Relaxed surfaces of Hf2Zr6O4C5 (C2/m)

Miller indices refer to the conventional cell with roughly a = 16.9 Å, b = 3.3 Å, c = 9.7 Å, beta = 124.7°. A slab's termination, or an adsorbate's site, needn't be the most stable one. Unless it was free, the lattice is the bulk crystal's, which may come from another functional.

A (20-1) slab with H added as an adsorbate (C20HHf8O16Zr24), relaxed in r2SCAN with the first 34 atoms held:
69
Lattice="6.5566 0 0 1.6392 8.5129 0 0 0 29.9424" pbc="T T F"
O 3.277 4.77 6.379
O 6.556 4.77 6.379
Zr 1.639 6.053 6.742
Zr 4.917 6.053 6.742
C 3.278 7.716 7.08
C 6.557 7.716 7.08
Hf 3.278 0.581 7.646
Hf 6.556 0.581 7.646
O 1.639 2.205 7.942
O 4.917 2.205 7.942
Zr 3.279 3.882 8.382
Zr 6.557 3.882 8.382
C 1.639 5.381 8.842
C 4.917 5.381 8.842
Zr 3.278 6.99 9.347
Zr 6.556 6.99 9.347
C 3.278 0.05 9.759
C 6.556 0.05 9.759
Zr 1.639 1.635 10.226
Zr 4.917 1.635 10.226
C 3.278 3.278 10.626
C 6.557 3.278 10.626
Zr 1.639 4.753 11.101
Zr 4.917 4.753 11.101
O 3.279 6.417 11.565
O 6.557 6.417 11.565
Hf 1.639 7.972 12.035
Hf 4.917 7.972 12.035
C 1.639 0.949 12.405
C 4.917 0.949 12.405
Zr 3.278 2.572 12.821
Zr 6.556 2.572 12.821
O 1.639 4.035 13.261
O 4.918 4.035 13.261
O 1.639 7.516 14.179
O 4.915 7.517 14.178
Zr 1.638 0.464 14.622
Zr 4.917 0.462 14.621
C 3.278 2.09 15.035
C 6.557 2.091 15.029
Hf 1.64 3.577 15.417
Hf 4.915 3.577 15.416
O 3.278 5.145 15.88
O 6.558 5.143 15.869
Zr 1.639 6.783 16.34
Zr 4.915 6.783 16.34
C 3.28 8.272 16.812
C 6.556 8.275 16.801
Zr 3.277 1.4 17.21
Zr 6.554 1.403 17.203
C 1.637 2.981 17.683
C 4.916 2.981 17.682
Zr 3.279 4.564 18.115
Zr 6.557 4.564 18.092
C 1.637 6.164 18.593
C 4.915 6.163 18.592
Zr 3.281 7.667 19.05
Zr 6.549 7.678 19.024
O 3.275 0.816 19.492
O 6.558 0.836 19.518
Hf 1.598 2.413 19.764
Hf 4.956 2.414 19.763
C 3.277 3.775 20.425
C 6.556 3.831 20.369
Zr 1.602 5.525 20.679
Zr 4.951 5.523 20.681
O 3.278 6.762 21.078
O 6.555 6.796 21.064
H 3.283 3.999 21.533

A (20-1) slab with H added as an adsorbate (C20HHf8O16Zr24), relaxed in r2SCAN with the first 34 atoms held:
69
Lattice="6.5566 0 0 1.6392 8.5129 0 0 0 29.9424" pbc="T T F"
O 3.277 4.77 6.379
O 6.556 4.77 6.379
Zr 1.639 6.053 6.742
Zr 4.917 6.053 6.742
C 3.278 7.716 7.08
C 6.557 7.716 7.08
Hf 3.278 0.581 7.646
Hf 6.556 0.581 7.646
O 1.639 2.205 7.942
O 4.917 2.205 7.942
Zr 3.279 3.882 8.382
Zr 6.557 3.882 8.382
C 1.639 5.381 8.842
C 4.917 5.381 8.842
Zr 3.278 6.99 9.347
Zr 6.556 6.99 9.347
C 3.278 0.05 9.759
C 6.556 0.05 9.759
Zr 1.639 1.635 10.226
Zr 4.917 1.635 10.226
C 3.278 3.278 10.626
C 6.557 3.278 10.626
Zr 1.639 4.753 11.101
Zr 4.917 4.753 11.101
O 3.279 6.417 11.565
O 6.557 6.417 11.565
Hf 1.639 7.972 12.035
Hf 4.917 7.972 12.035
C 1.639 0.949 12.405
C 4.917 0.949 12.405
Zr 3.278 2.572 12.821
Zr 6.556 2.572 12.821
O 1.639 4.035 13.261
O 4.918 4.035 13.261
O 1.638 7.517 14.195
O 4.916 7.518 14.196
Zr 1.639 0.468 14.621
Zr 4.917 0.464 14.615
C 3.282 2.093 15.034
C 6.554 2.092 15.034
Hf 1.639 3.575 15.408
Hf 4.918 3.584 15.406
O 3.287 5.145 15.902
O 6.556 5.139 15.899
Zr 1.649 6.804 16.368
Zr 4.905 6.806 16.369
C 6.557 8.26 16.808
C 3.28 8.266 16.858
Zr 3.27 1.415 17.219
Zr 6.564 1.413 17.217
C 1.639 2.985 17.696
C 4.919 3.001 17.673
Zr 6.571 4.541 18.102
Zr 3.269 4.551 18.113
C 1.659 6.183 18.636
C 4.895 6.184 18.633
Zr 6.557 7.665 19.076
Zr 3.277 7.741 19.217
O 3.473 0.818 19.365
O 6.36 0.815 19.361
Hf 4.919 2.44 19.781
Hf 1.643 2.408 19.902
C 3.274 3.801 20.372
C 6.565 3.806 20.379
Zr 1.635 5.467 20.73
Zr 4.922 5.465 20.723
H 1.636 0.719 20.885
O 3.282 6.677 21.125
O 6.554 6.745 21.06
